Relaxed surfaces of PbCu2O2 (C2/c)

Miller indices refer to the conventional cell with roughly a = 8.2 Å, b = 8.3 Å, c = 6.0 Å, beta = 132.6°. A slab's termination, or an adsorbate's site, needn't be the most stable one. Unless it was free, the lattice is the bulk crystal's, which may come from another functional.

A (021) slab (16 Cu, 16 O and 8 Pb atoms), relaxed in r2SCAN+rVV10 with the first 16 atoms held:
40
Lattice="6.0301 0 0 0.0894 8.0675 0 0 0 26.5346" pbc="T T F"
O 3.33 1.483 11.301
O 3.618 4.592 11.538
Cu 1.634 2.032 11.763
Cu 4.694 6.066 11.763
O 5.769 7.541 11.989
O 5.968 2.582 12.226
Pb 1.833 7.09 13.225
Pb 4.703 1.04 13.309
Cu 0.253 4.065 13.267
Cu 3.268 4.065 13.267
O 0.568 5.548 14.308
O 0.767 0.589 14.545
Cu 1.843 2.064 14.771
Cu 4.902 6.097 14.771
O 2.918 3.538 14.997
O 3.207 6.647 15.234
Pb 1.2 7.13 7.363
Cu 4.317 4.519 8.062
O 5.813 5.658 8.259
O 0.439 0.763 8.603
Cu 1.668 2.127 8.627
O 2.758 3.61 8.615
Cu 4.43 6.609 9.142
O 2.513 6.702 9.197
Pb 1.606 4.843 10.134
Pb 4.706 2.885 10.211
Cu 0.034 0.109 10.286
Cu 2.784 0.093 10.255
Pb 4.909 2.975 16.009
Cu 3.382 0.054 16.316
Cu 0.522 0.155 16.311
Pb 2.028 5.146 16.453
O 3.682 1.536 17.385
O 4.238 4.771 17.411
Cu 5.231 6.289 17.583
Cu 1.999 2.03 17.976
O 0.254 7.702 18.012
Cu 5.497 3.859 18.414
O 0.529 2.507 18.945
Pb 5.002 0.954 19.279

A (021) slab (24 Cu, 24 O and 12 Pb atoms), relaxed in r2SCAN+rVV10 with the first 24 atoms held:
60
Lattice="6.0301 0 0 0.0894 8.0675 0 0 0 32.55" pbc="T T F"
Pb 1.833 7.09 13.225
Pb 4.703 1.04 13.309
Cu 0.253 4.065 13.267
Cu 3.268 4.065 13.267
O 0.568 5.548 14.308
O 0.767 0.589 14.545
Cu 1.843 2.064 14.771
Cu 4.902 6.097 14.771
O 2.918 3.538 14.997
O 3.207 6.647 15.234
Pb 5.012 3.087 16.233
Cu 0.417 0.062 16.275
Cu 3.432 0.062 16.275
Pb 1.941 5.105 16.317
O 3.747 1.545 17.316
O 4.035 4.654 17.553
Cu 2.051 2.095 17.779
Cu 5.111 6.128 17.779
O 0.156 7.603 18.005
O 0.355 2.644 18.242
Pb 2.251 7.152 19.241
Pb 5.12 1.102 19.325
Cu 0.67 4.127 19.283
Cu 3.685 4.127 19.283
Pb 1.251 7.148 7.382
Cu 4.361 4.543 8.085
O 5.831 5.709 8.271
O 0.481 0.791 8.593
Cu 1.716 2.146 8.616
O 2.805 3.627 8.613
Cu 4.429 6.649 9.131
O 2.527 6.745 9.249
Pb 1.643 4.843 10.144
Pb 4.73 2.86 10.217
Cu 0.05 0.136 10.271
Cu 2.789 0.141 10.313
O 3.32 1.534 11.377
O 3.648 4.564 11.507
Cu 4.709 6.058 11.711
Cu 1.662 2.102 11.88
O 5.766 7.55 11.96
O 5.967 2.578 12.266
O 0.998 5.597 20.363
O 1.221 0.723 20.477
Cu 2.27 2.206 20.732
Cu 5.335 6.208 20.781
O 3.326 3.678 21.041
O 3.637 6.81 21.236
Pb 5.337 3.103 22.005
Cu 3.809 0.209 22.328
Cu 0.97 0.312 22.254
Pb 2.47 5.299 22.485
O 4.119 1.678 23.407
O 4.7 4.918 23.4
Cu 5.687 6.442 23.556
Cu 2.444 2.179 24.005
O 0.707 7.867 23.96
Cu 5.95 4.003 24.404
O 0.969 2.653 24.962
Pb 5.458 1.081 25.273
